Relaxed structures from a DFT study of interstitial B at the (112)[1-10] symmetric tilt grain boundary in C11b WSi2

They can include metastable forms and reference structures, such as a clean host or a free molecule. Learned potentials proposed many of the starting structures, and made any amorphous part.

A periodic cell (1 B, 112 Si and 56 W atoms), relaxed in r2SCAN with the first 20 atoms held:
169
Lattice="9.0838 0 0 4.5419 9.0292 0 0 0 28.2656" pbc="T T T"
W 1.135 0.499 0
W 5.677 0.499 0
W 5.677 5.014 0
W 10.219 5.014 0
Si 3.406 3.992 1.119
Si 7.948 3.992 1.119
Si 7.948 8.506 1.119
Si 12.49 8.506 1.119
Si 5.677 2.716 1.341
Si 10.219 2.716 1.341
Si 5.677 7.231 1.341
Si 10.219 7.231 1.341
Si 5.677 2.716 26.925
Si 10.219 2.716 26.925
Si 5.677 7.231 26.925
Si 10.219 7.231 26.925
Si 3.406 3.992 27.147
Si 7.948 3.992 27.147
Si 7.948 8.506 27.147
Si 12.49 8.506 27.147
W 3.406 1.677 2.212
W 7.948 1.677 2.212
W 3.406 6.192 2.212
W 7.948 6.191 2.212
Si 1.135 0.54 2.757
Si 5.677 0.54 2.758
Si 5.677 5.055 2.758
Si 10.219 5.055 2.758
Si 3.406 3.944 3.554
Si 7.947 3.944 3.554
Si 7.948 8.458 3.554
Si 12.49 8.458 3.554
W 5.677 2.808 4.098
W 10.219 2.807 4.097
W 5.677 7.322 4.097
W 10.219 7.322 4.097
Si 3.406 1.688 4.753
Si 7.947 1.688 4.753
Si 3.406 6.203 4.754
Si 7.948 6.203 4.754
Si 1.135 0.546 5.415
Si 5.676 0.547 5.416
Si 5.676 5.062 5.416
Si 10.218 5.061 5.415
W 3.405 3.95 6.104
W 7.947 3.95 6.104
W 7.949 8.464 6.105
W 12.488 8.464 6.105
Si 5.676 2.831 6.71
Si 10.218 2.829 6.703
Si 5.676 7.342 6.707
Si 10.218 7.345 6.71
Si 3.407 1.691 7.402
Si 7.945 1.691 7.402
Si 3.405 6.205 7.404
Si 7.947 6.205 7.404
W 1.134 0.57 8.022
W 5.676 0.575 8.029
W 5.676 5.089 8.024
W 10.218 5.087 8.031
Si 3.41 3.976 8.701
Si 7.943 3.976 8.702
Si 7.947 8.488 8.699
Si 12.489 8.488 8.699
Si 10.218 2.817 9.315
Si 5.676 2.835 9.365
Si 5.676 7.347 9.362
Si 10.218 7.351 9.362
W 3.392 1.721 10.034
W 7.961 1.721 10.034
W 3.401 6.225 10.036
W 7.952 6.225 10.036
Si 1.134 0.58 10.569
Si 5.676 0.58 10.567
Si 5.676 5.095 10.573
Si 10.218 5.093 10.561
Si 3.415 3.981 11.357
Si 7.937 3.981 11.357
Si 7.945 8.493 11.358
Si 12.491 8.493 11.358
W 5.676 2.848 11.912
W 5.676 7.356 11.902
W 10.218 7.371 11.902
W 10.218 2.844 11.984
Si 3.445 1.773 12.76
Si 7.907 1.773 12.759
Si 3.418 6.318 12.783
Si 7.935 6.318 12.783
Si 1.135 0.511 13.014
Si 5.676 0.529 13.013
Si 5.675 5.072 13.032
Si 10.219 5.121 13
B 10.218 3.166 14.132
W 3.301 3.981 14.132
W 8.052 3.981 14.132
W 7.942 8.548 14.132
W 12.495 8.548 14.132
Si 5.677 5.072 15.233
Si 1.134 0.512 15.251
Si 5.676 0.53 15.252
Si 10.218 5.121 15.265
Si 3.446 1.774 15.505
Si 7.908 1.773 15.505
Si 3.418 6.318 15.482
Si 7.935 6.318 15.482
W 10.218 2.845 16.281
W 5.677 2.849 16.353
W 5.676 7.356 16.362
W 10.219 7.371 16.362
Si 3.415 3.981 16.909
Si 7.937 3.981 16.909
Si 7.945 8.493 16.907
Si 12.491 8.493 16.907
Si 1.135 0.581 17.696
Si 5.677 0.581 17.698
Si 5.677 5.095 17.691
Si 10.219 5.094 17.704
W 3.392 1.722 18.232
W 7.961 1.722 18.232
W 3.401 6.225 18.229
W 7.952 6.225 18.229
Si 5.676 2.835 18.901
Si 5.676 7.347 18.904
Si 10.218 7.352 18.903
Si 10.218 2.817 18.95
Si 3.41 3.976 19.564
Si 7.943 3.976 19.564
Si 7.947 8.489 19.566
Si 12.49 8.489 19.567
W 1.135 0.57 20.243
W 5.677 0.576 20.236
W 5.677 5.089 20.241
W 10.218 5.087 20.234
Si 3.407 1.691 20.863
Si 7.946 1.691 20.863
Si 3.406 6.205 20.861
Si 7.948 6.205 20.861
Si 5.677 2.832 21.555
Si 10.219 2.83 21.562
Si 5.677 7.343 21.558
Si 10.219 7.346 21.555
W 3.406 3.951 22.162
W 7.948 3.951 22.162
W 7.949 8.465 22.161
W 12.488 8.465 22.161
Si 1.135 0.546 22.85
Si 5.677 0.548 22.849
Si 5.677 5.062 22.849
Si 10.219 5.062 22.85
Si 3.407 1.688 23.512
Si 7.947 1.688 23.512
Si 3.406 6.203 23.511
Si 7.948 6.203 23.511
W 5.677 2.808 24.167
W 10.219 2.808 24.169
W 5.677 7.323 24.168
W 10.219 7.323 24.168
Si 3.406 3.944 24.712
Si 7.948 3.944 24.712
Si 7.948 8.457 24.712
Si 12.49 8.457 24.712
Si 1.135 0.541 25.508
Si 5.677 0.541 25.507
Si 5.677 5.056 25.507
Si 10.219 5.056 25.507
W 3.407 1.677 26.054
W 7.948 1.677 26.054
W 3.407 6.192 26.054
W 7.948 6.192 26.054

A periodic cell (1 B, 112 Si and 56 W atoms), relaxed in r2SCAN with the first 20 atoms held:
169
Lattice="9.0838 0 0 4.5419 9.0292 0 0 0 28.2656" pbc="T T T"
W 1.135 0.499 0
W 5.677 0.499 0
W 5.677 5.014 0
W 10.219 5.014 0
Si 3.406 3.992 1.119
Si 7.948 3.992 1.119
Si 7.948 8.506 1.119
Si 12.49 8.506 1.119
Si 5.677 2.716 1.341
Si 10.219 2.716 1.341
Si 5.677 7.231 1.341
Si 10.219 7.231 1.341
Si 5.677 2.716 26.925
Si 10.219 2.716 26.925
Si 5.677 7.231 26.925
Si 10.219 7.231 26.925
Si 3.406 3.992 27.147
Si 7.948 3.992 27.147
Si 7.948 8.506 27.147
Si 12.49 8.506 27.147
W 3.406 1.677 2.213
W 7.948 1.677 2.213
W 3.406 6.192 2.213
W 7.948 6.192 2.213
Si 1.135 0.541 2.759
Si 5.677 0.541 2.759
Si 5.677 5.056 2.759
Si 10.219 5.056 2.759
Si 3.406 3.944 3.555
Si 7.948 3.944 3.555
Si 7.948 8.458 3.555
Si 12.49 8.458 3.555
W 5.677 2.809 4.099
W 10.219 2.809 4.099
W 5.677 7.323 4.1
W 10.219 7.323 4.1
Si 3.406 1.688 4.753
Si 7.948 1.689 4.756
Si 3.406 6.204 4.755
Si 7.948 6.203 4.755
Si 1.134 0.548 5.418
Si 5.677 0.548 5.417
Si 5.677 5.063 5.418
Si 10.219 5.062 5.419
W 3.406 3.951 6.107
W 7.948 3.951 6.107
W 7.948 8.465 6.105
W 12.489 8.466 6.107
Si 5.677 2.832 6.71
Si 10.218 2.832 6.713
Si 5.677 7.346 6.711
Si 10.218 7.345 6.711
Si 3.407 1.688 7.394
Si 7.947 1.692 7.407
Si 3.406 6.207 7.408
Si 7.948 6.205 7.409
W 1.135 0.575 8.029
W 5.676 0.575 8.029
W 5.674 5.088 8.028
W 10.221 5.087 8.034
Si 3.406 3.974 8.699
Si 7.947 3.975 8.702
Si 7.947 8.488 8.698
Si 12.491 8.49 8.701
Si 5.68 2.836 9.36
Si 10.22 2.829 9.367
Si 5.675 7.348 9.364
Si 10.216 7.346 9.364
W 3.4 1.716 10.036
W 7.952 1.721 10.041
W 3.401 6.228 10.043
W 7.949 6.227 10.032
Si 1.14 0.578 10.572
Si 5.68 0.572 10.559
Si 5.681 5.099 10.57
Si 10.213 5.092 10.575
Si 12.478 8.486 11.347
Si 3.407 3.999 11.365
Si 7.957 3.992 11.368
Si 7.939 8.48 11.353
W 5.681 2.851 11.904
W 5.676 7.356 11.91
W 10.21 7.359 11.916
W 10.219 2.833 11.975
Si 3.525 1.754 12.616
Si 7.899 1.823 12.777
Si 3.395 6.309 12.798
Si 7.931 6.343 12.806
Si 0.968 0.514 13.003
Si 5.696 0.516 13.009
Si 5.669 5.051 13.011
Si 10.184 5.069 13.02
B 2.059 1.927 14.132
W 3.365 4 14.132
W 7.921 4.035 14.132
W 7.983 8.593 14.132
W 12.448 8.554 14.132
Si 10.185 5.069 15.245
Si 0.968 0.514 15.262
Si 5.696 0.516 15.256
Si 5.67 5.051 15.254
Si 7.899 1.823 15.488
Si 3.395 6.309 15.466
Si 7.932 6.343 15.459
Si 3.525 1.755 15.648
W 10.219 2.833 16.29
W 10.21 7.359 16.348
W 5.681 2.851 16.36
W 5.677 7.356 16.355
Si 3.407 3.999 16.901
Si 7.957 3.992 16.897
Si 7.939 8.48 16.912
Si 12.478 8.486 16.918
Si 1.14 0.579 17.693
Si 5.68 0.572 17.705
Si 5.681 5.099 17.695
Si 10.214 5.093 17.69
W 3.4 1.716 18.229
W 7.952 1.721 18.224
W 3.401 6.228 18.222
W 7.949 6.227 18.233
Si 5.68 2.836 18.905
Si 10.22 2.829 18.898
Si 5.675 7.348 18.901
Si 10.216 7.346 18.901
Si 3.406 3.974 19.566
Si 7.947 3.975 19.563
Si 7.947 8.488 19.567
Si 12.491 8.491 19.565
W 1.135 0.575 20.236
W 5.676 0.575 20.236
W 5.674 5.088 20.237
W 10.221 5.087 20.231
Si 3.407 1.688 20.871
Si 7.947 1.692 20.859
Si 3.406 6.207 20.858
Si 7.948 6.205 20.857
Si 5.677 2.832 21.555
Si 10.218 2.832 21.552
Si 5.677 7.346 21.554
Si 10.218 7.345 21.554
W 3.406 3.951 22.159
W 7.948 3.951 22.158
W 7.948 8.465 22.16
W 12.489 8.466 22.158
Si 1.135 0.548 22.847
Si 5.677 0.548 22.849
Si 5.677 5.063 22.848
Si 10.219 5.062 22.847
Si 3.406 1.689 23.512
Si 7.948 1.689 23.51
Si 3.406 6.204 23.51
Si 7.948 6.203 23.51
W 5.677 2.809 24.166
W 10.219 2.809 24.166
W 5.677 7.323 24.166
W 10.219 7.323 24.166
Si 3.406 3.944 24.711
Si 7.948 3.944 24.711
Si 7.948 8.458 24.711
Si 12.49 8.458 24.71
Si 1.135 0.541 25.506
Si 5.677 0.541 25.506
Si 5.677 5.056 25.506
Si 10.219 5.056 25.505
W 3.406 1.677 26.053
W 7.948 1.677 26.052
W 3.406 6.192 26.053
W 7.948 6.192 26.053

A periodic cell (1 B, 112 Si and 56 W atoms), relaxed in r2SCAN with the first 20 atoms held:
169
Lattice="9.0838 0 0 4.5419 9.0292 0 0 0 28.2656" pbc="T T T"
W 1.135 0.499 0
W 5.677 0.499 0
W 5.677 5.014 0
W 10.219 5.014 0
Si 3.406 3.992 1.119
Si 7.948 3.992 1.119
Si 7.948 8.506 1.119
Si 12.49 8.506 1.119
Si 5.677 2.716 1.341
Si 10.219 2.716 1.341
Si 5.677 7.231 1.341
Si 10.219 7.231 1.341
Si 5.677 2.716 26.925
Si 10.219 2.716 26.925
Si 5.677 7.231 26.925
Si 10.219 7.231 26.925
Si 3.406 3.992 27.147
Si 7.948 3.992 27.147
Si 7.948 8.506 27.147
Si 12.49 8.506 27.147
W 3.397 1.678 2.211
W 7.938 1.678 2.211
W 3.396 6.192 2.212
W 7.939 6.192 2.212
Si 1.125 0.542 2.762
Si 5.667 0.541 2.763
Si 5.667 5.056 2.761
Si 10.209 5.056 2.765
Si 3.391 3.944 3.557
Si 7.935 3.944 3.556
Si 7.934 8.459 3.555
Si 12.475 8.458 3.556
W 5.662 2.808 4.098
W 10.204 2.808 4.097
W 5.662 7.324 4.097
W 10.204 7.322 4.1
Si 3.389 1.689 4.757
Si 7.93 1.688 4.756
Si 3.388 6.203 4.758
Si 7.931 6.203 4.756
Si 1.115 0.549 5.42
Si 5.657 0.547 5.421
Si 5.656 5.062 5.418
Si 10.199 5.065 5.432
W 3.383 3.951 6.106
W 7.926 3.95 6.104
W 7.927 8.465 6.104
W 12.466 8.464 6.106
Si 5.653 2.829 6.714
Si 10.194 2.832 6.712
Si 5.652 7.343 6.71
Si 10.195 7.343 6.719
Si 3.379 1.694 7.409
Si 7.922 1.693 7.407
Si 3.378 6.204 7.413
Si 7.921 6.203 7.401
W 1.107 0.57 8.02
W 5.649 0.572 8.029
W 5.649 5.086 8.021
W 10.189 5.091 8.048
Si 3.372 3.978 8.72
Si 7.92 3.978 8.712
Si 7.917 8.489 8.704
Si 12.457 8.486 8.708
Si 10.189 2.844 9.333
Si 5.643 2.83 9.358
Si 5.641 7.347 9.359
Si 10.183 7.326 9.371
W 3.373 1.716 10.027
W 7.913 1.718 10.026
W 3.366 6.226 10.046
W 7.911 6.233 10.03
Si 1.094 0.583 10.573
Si 5.641 0.582 10.57
Si 5.632 5.077 10.554
Si 10.188 5.1 10.721
Si 3.344 3.99 11.397
Si 7.933 3.98 11.366
Si 7.904 8.514 11.358
Si 12.441 8.495 11.358
W 5.644 2.837 11.908
W 10.184 2.781 11.874
W 5.617 7.361 11.891
W 10.166 7.39 11.953
Si 7.788 6.273 12.615
Si 3.406 1.792 12.775
Si 7.885 1.79 12.76
Si 3.346 6.286 12.763
Si 1.114 0.524 12.996
Si 5.657 0.554 13.013
Si 5.605 5.05 12.986
Si 9.69 6.161 14.049
Si 10.153 3.793 14.057
W 7.696 4.019 14.084
W 7.945 8.534 14.13
W 12.492 8.535 14.145
W 3.575 3.999 14.212
Si 5.706 0.511 15.25
Si 1.143 0.541 15.252
Si 5.644 5.039 15.282
B 10.864 5.084 15.404
Si 3.47 1.767 15.494
Si 7.934 1.801 15.475
Si 3.487 6.316 15.478
Si 7.83 6.264 15.598
W 10.266 2.877 16.327
W 10.267 7.3 16.292
W 5.71 2.82 16.36
W 5.702 7.374 16.367
Si 3.467 3.967 16.948
Si 7.982 3.975 16.887
Si 7.982 8.491 16.898
Si 12.507 8.492 16.901
Si 10.249 5.089 17.595
Si 1.166 0.588 17.688
Si 5.709 0.565 17.689
Si 5.714 5.08 17.71
W 3.429 1.71 18.23
W 7.987 1.714 18.224
W 3.436 6.232 18.242
W 7.988 6.221 18.224
Si 5.709 2.824 18.909
Si 10.248 2.837 18.92
Si 5.703 7.348 18.903
Si 10.25 7.321 18.9
Si 3.429 3.973 19.57
Si 7.979 3.973 19.554
Si 7.974 8.479 19.561
Si 12.519 8.487 19.562
W 1.162 0.569 20.24
W 5.702 0.568 20.225
W 5.705 5.083 20.239
W 10.243 5.087 20.227
Si 3.429 1.687 20.86
Si 7.973 1.689 20.855
Si 3.431 6.204 20.858
Si 7.972 6.199 20.863
Si 10.241 7.342 21.547
Si 5.699 2.826 21.552
Si 10.24 2.828 21.553
Si 5.698 7.343 21.554
W 3.428 3.948 22.16
W 7.967 3.947 22.158
W 7.969 8.462 22.158
W 12.509 8.463 22.159
Si 1.153 0.546 22.846
Si 5.696 0.544 22.845
Si 5.695 5.06 22.848
Si 10.237 5.062 22.837
Si 3.422 1.686 23.51
Si 7.963 1.686 23.509
Si 3.422 6.201 23.509
Si 7.965 6.201 23.509
W 5.691 2.807 24.166
W 10.233 2.807 24.165
W 5.691 7.322 24.166
W 10.233 7.321 24.165
Si 3.419 3.942 24.711
Si 7.961 3.942 24.709
Si 7.961 8.456 24.71
Si 12.502 8.457 24.71
Si 1.145 0.541 25.505
Si 5.687 0.54 25.504
Si 5.687 5.055 25.506
Si 10.229 5.055 25.503
W 3.415 1.677 26.053
W 7.957 1.677 26.053
W 3.415 6.191 26.053
W 7.957 6.191 26.052

A periodic cell (112 Si and 56 W atoms), relaxed in r2SCAN with the first 20 atoms held:
168
Lattice="9.0838 0 0 4.5419 9.0292 0 0 0 28.2656" pbc="T T T"
W 1.135 0.499 0
W 5.677 0.499 0
W 5.677 5.014 0
W 10.219 5.014 0
Si 3.406 3.992 1.119
Si 7.948 3.992 1.119
Si 7.948 8.506 1.119
Si 12.49 8.506 1.119
Si 5.677 2.716 1.341
Si 10.219 2.716 1.341
Si 5.677 7.231 1.341
Si 10.219 7.231 1.341
Si 5.677 2.716 26.925
Si 10.219 2.716 26.925
Si 5.677 7.231 26.925
Si 10.219 7.231 26.925
Si 3.406 3.992 27.147
Si 7.948 3.992 27.147
Si 7.948 8.506 27.147
Si 12.49 8.506 27.147
W 3.406 1.678 2.215
W 7.948 1.678 2.215
W 3.406 6.192 2.216
W 7.948 6.192 2.216
Si 1.135 0.542 2.768
Si 5.677 0.541 2.768
Si 5.677 5.056 2.767
Si 10.219 5.056 2.77
Si 3.405 3.943 3.562
Si 7.948 3.943 3.562
Si 7.948 8.458 3.561
Si 12.489 8.457 3.561
W 5.677 2.808 4.104
W 10.219 2.808 4.105
W 5.677 7.323 4.103
W 10.219 7.321 4.106
Si 3.405 1.687 4.765
Si 7.948 1.687 4.765
Si 3.406 6.201 4.766
Si 7.948 6.201 4.765
Si 1.134 0.548 5.431
Si 5.676 0.546 5.429
Si 5.676 5.062 5.428
Si 10.218 5.062 5.442
W 3.404 3.949 6.115
W 7.948 3.949 6.114
W 7.948 8.461 6.112
W 12.488 8.461 6.113
Si 5.676 2.828 6.725
Si 10.218 2.83 6.728
Si 5.676 7.343 6.723
Si 10.218 7.34 6.727
Si 3.404 1.692 7.421
Si 7.948 1.691 7.421
Si 3.404 6.202 7.425
Si 7.948 6.2 7.419
W 1.135 0.568 8.034
W 5.675 0.568 8.036
W 5.677 5.083 8.033
W 10.217 5.084 8.064
Si 3.401 3.973 8.73
Si 7.951 3.973 8.728
Si 7.947 8.485 8.717
Si 12.489 8.485 8.719
Si 5.677 2.829 9.373
Si 10.219 2.845 9.378
Si 5.675 7.346 9.38
Si 10.218 7.319 9.368
W 3.406 1.712 10.041
W 7.946 1.712 10.037
W 3.402 6.225 10.056
W 7.949 6.225 10.053
Si 1.132 0.59 10.593
Si 5.676 0.578 10.577
Si 5.673 5.074 10.57
Si 10.222 5.101 10.744
Si 3.381 3.981 11.407
Si 7.975 3.976 11.398
Si 7.94 8.497 11.365
Si 12.49 8.491 11.372
W 5.68 2.832 11.921
W 10.218 2.795 11.932
W 5.671 7.351 11.917
W 10.215 7.4 11.944
Si 7.892 6.26 12.7
Si 3.433 1.76 12.775
Si 7.926 1.772 12.778
Si 3.392 6.261 12.774
Si 1.13 0.516 13.013
Si 5.686 0.552 13.017
Si 5.668 5.04 12.999
W 3.581 3.939 14.133
W 7.818 3.971 14.133
Si 10.253 4.004 14.133
Si 9.99 6.356 14.133
W 7.979 8.501 14.133
W 12.474 8.512 14.133
Si 5.686 0.552 15.248
Si 1.13 0.516 15.252
Si 5.668 5.04 15.266
Si 3.433 1.76 15.49
Si 7.926 1.772 15.487
Si 3.392 6.261 15.491
Si 7.892 6.26 15.565
W 5.68 2.832 16.344
W 10.218 2.795 16.333
W 5.672 7.351 16.348
W 10.214 7.4 16.321
Si 3.381 3.981 16.859
Si 7.975 3.975 16.868
Si 7.94 8.497 16.901
Si 12.49 8.491 16.894
Si 10.222 5.101 17.521
Si 1.132 0.591 17.673
Si 5.676 0.578 17.689
Si 5.673 5.074 17.695
W 3.407 1.712 18.225
W 7.946 1.712 18.228
W 3.402 6.225 18.209
W 7.949 6.225 18.213
Si 5.677 2.829 18.893
Si 10.219 2.845 18.888
Si 5.675 7.346 18.885
Si 10.218 7.319 18.897
Si 3.401 3.973 19.535
Si 7.951 3.973 19.537
Si 7.947 8.485 19.549
Si 12.489 8.485 19.546
W 1.135 0.567 20.232
W 5.675 0.568 20.229
W 5.677 5.083 20.233
W 10.218 5.084 20.201
Si 3.404 1.692 20.845
Si 7.949 1.691 20.845
Si 3.405 6.202 20.841
Si 7.948 6.2 20.847
Si 5.676 2.828 21.54
Si 10.218 2.829 21.537
Si 5.676 7.343 21.542
Si 10.218 7.34 21.538
W 3.404 3.949 22.151
W 7.949 3.949 22.152
W 7.948 8.461 22.154
W 12.488 8.461 22.153
Si 1.135 0.548 22.834
Si 5.677 0.546 22.837
Si 5.676 5.062 22.837
Si 10.219 5.062 22.823
Si 3.406 1.687 23.501
Si 7.948 1.687 23.501
Si 3.406 6.202 23.5
Si 7.948 6.202 23.501
W 5.677 2.808 24.161
W 10.219 2.808 24.16
W 5.677 7.323 24.162
W 10.219 7.321 24.159
Si 3.405 3.943 24.704
Si 7.948 3.943 24.704
Si 7.948 8.458 24.705
Si 12.489 8.457 24.705
Si 1.135 0.542 25.497
Si 5.677 0.541 25.498
Si 5.677 5.056 25.499
Si 10.219 5.056 25.495
W 3.406 6.192 26.05
W 7.948 6.192 26.05
W 3.406 1.678 26.05
W 7.948 1.678 26.05

A periodic cell (1 B, 112 Si and 56 W atoms), relaxed in r2SCAN with the first 20 atoms held:
169
Lattice="9.0838 0 0 4.5419 9.0292 0 0 0 28.2656" pbc="T T T"
W 1.135 0.499 0
W 5.677 0.499 0
W 5.677 5.014 0
W 10.219 5.014 0
Si 3.406 3.992 1.119
Si 7.948 3.992 1.119
Si 7.948 8.506 1.119
Si 12.49 8.506 1.119
Si 5.677 2.716 1.341
Si 10.219 2.716 1.341
Si 5.677 7.231 1.341
Si 10.219 7.231 1.341
Si 5.677 2.716 26.925
Si 10.219 2.716 26.925
Si 5.677 7.231 26.925
Si 10.219 7.231 26.925
Si 3.406 3.992 27.147
Si 7.948 3.992 27.147
Si 7.948 8.506 27.147
Si 12.49 8.506 27.147
W 3.407 1.676 2.22
W 7.947 1.675 2.217
W 3.405 6.191 2.22
W 7.948 6.192 2.217
Si 1.135 0.538 2.749
Si 5.675 5.052 2.748
Si 5.676 0.536 2.752
Si 10.219 5.054 2.753
Si 7.946 3.938 3.537
Si 3.405 3.941 3.553
Si 7.948 8.456 3.554
Si 12.488 8.453 3.552
W 5.676 2.806 4.106
W 10.218 2.807 4.101
W 5.678 7.319 4.104
W 10.217 7.319 4.11
Si 7.947 1.679 4.745
Si 7.947 6.199 4.746
Si 3.405 1.684 4.751
Si 3.405 6.198 4.753
Si 1.137 0.538 5.405
Si 5.677 0.539 5.414
Si 5.669 5.059 5.405
Si 10.217 5.062 5.423
W 7.949 3.944 6.089
W 3.4 3.953 6.116
W 7.95 8.458 6.118
W 12.488 8.459 6.111
Si 5.663 2.82 6.695
Si 10.219 2.823 6.68
Si 5.672 7.333 6.697
Si 10.22 7.34 6.714
Si 3.423 1.68 7.397
Si 7.951 1.663 7.388
Si 3.382 6.212 7.412
Si 7.946 6.206 7.4
W 1.145 0.56 8.022
W 5.682 0.569 8.043
W 5.664 5.095 8.027
W 10.198 5.062 8.07
Si 7.764 3.92 8.532
Si 3.43 3.99 8.706
Si 7.96 8.482 8.715
Si 12.508 8.501 8.713
Si 10.392 2.714 9.243
Si 5.653 2.828 9.385
Si 5.711 7.347 9.368
Si 10.229 7.372 9.379
W 3.417 1.711 10.045
W 7.962 1.763 10.029
B 9.039 3.962 10.041
W 3.437 6.252 10.026
W 7.974 6.181 10.053
Si 1.138 0.565 10.583
Si 5.708 0.589 10.599
Si 5.672 5.102 10.588
Si 10.412 5.243 10.689
Si 3.423 3.985 11.396
Si 7.959 8.495 11.388
Si 12.499 8.516 11.386
Si 7.806 4.049 11.632
W 5.66 2.853 11.921
W 10.186 2.874 11.866
W 5.686 7.373 11.912
W 10.229 7.381 11.936
Si 3.386 1.812 12.813
Si 7.941 1.808 12.838
Si 3.413 6.346 12.837
Si 7.945 6.35 12.843
Si 1.135 0.555 13.029
Si 5.662 0.557 13.045
Si 5.628 5.071 13.05
Si 10.228 5.05 13.075
W 3.403 4.044 14.121
W 7.941 8.566 14.139
W 12.487 8.566 14.129
W 7.949 4.044 14.168
Si 1.135 0.553 15.27
Si 5.674 0.553 15.278
Si 5.69 5.068 15.281
Si 10.215 5.071 15.298
Si 3.405 1.826 15.502
Si 7.949 1.82 15.515
Si 3.407 6.34 15.504
Si 7.947 6.344 15.511
W 5.68 2.863 16.365
W 10.218 2.862 16.365
W 5.675 7.38 16.361
W 10.219 7.379 16.365
Si 3.406 3.996 16.918
Si 7.948 3.995 16.939
Si 7.947 8.513 16.92
Si 12.489 8.511 16.922
Si 1.135 0.593 17.71
Si 5.677 0.593 17.713
Si 5.675 5.109 17.714
Si 10.22 5.107 17.721
W 3.405 1.73 18.242
W 7.948 1.729 18.244
W 3.406 6.244 18.242
W 7.947 6.245 18.245
Si 5.676 2.847 18.913
Si 10.219 2.845 18.914
Si 5.677 7.362 18.911
Si 10.218 7.363 18.912
Si 3.406 3.987 19.573
Si 7.947 3.987 19.578
Si 7.948 8.502 19.574
Si 12.49 8.501 19.574
W 1.135 0.584 20.251
W 5.677 0.584 20.252
W 5.677 5.099 20.252
W 10.219 5.099 20.253
Si 3.406 1.702 20.868
Si 7.948 1.701 20.869
Si 3.406 6.216 20.868
Si 7.948 6.217 20.869
Si 5.677 2.84 21.562
Si 10.219 2.84 21.562
Si 5.677 7.355 21.561
Si 10.219 7.355 21.562
W 3.406 3.959 22.17
W 7.948 3.959 22.171
W 7.948 8.474 22.171
W 12.49 8.474 22.17
Si 1.135 0.555 22.854
Si 5.677 0.556 22.855
Si 5.677 5.07 22.855
Si 10.219 5.07 22.856
Si 3.406 1.695 23.516
Si 7.948 1.695 23.516
Si 3.407 6.21 23.516
Si 7.948 6.21 23.516
W 5.677 2.813 24.176
W 10.219 2.813 24.176
W 5.678 7.328 24.176
W 10.219 7.328 24.176
Si 3.406 3.949 24.715
Si 7.948 3.949 24.715
Si 7.948 8.464 24.715
Si 12.49 8.463 24.715
Si 1.136 0.545 25.507
Si 5.678 0.545 25.508
Si 5.677 5.059 25.507
Si 10.219 5.059 25.508
W 3.406 1.68 26.06
W 7.948 1.68 26.06
W 3.407 6.194 26.059
W 7.948 6.194 26.06
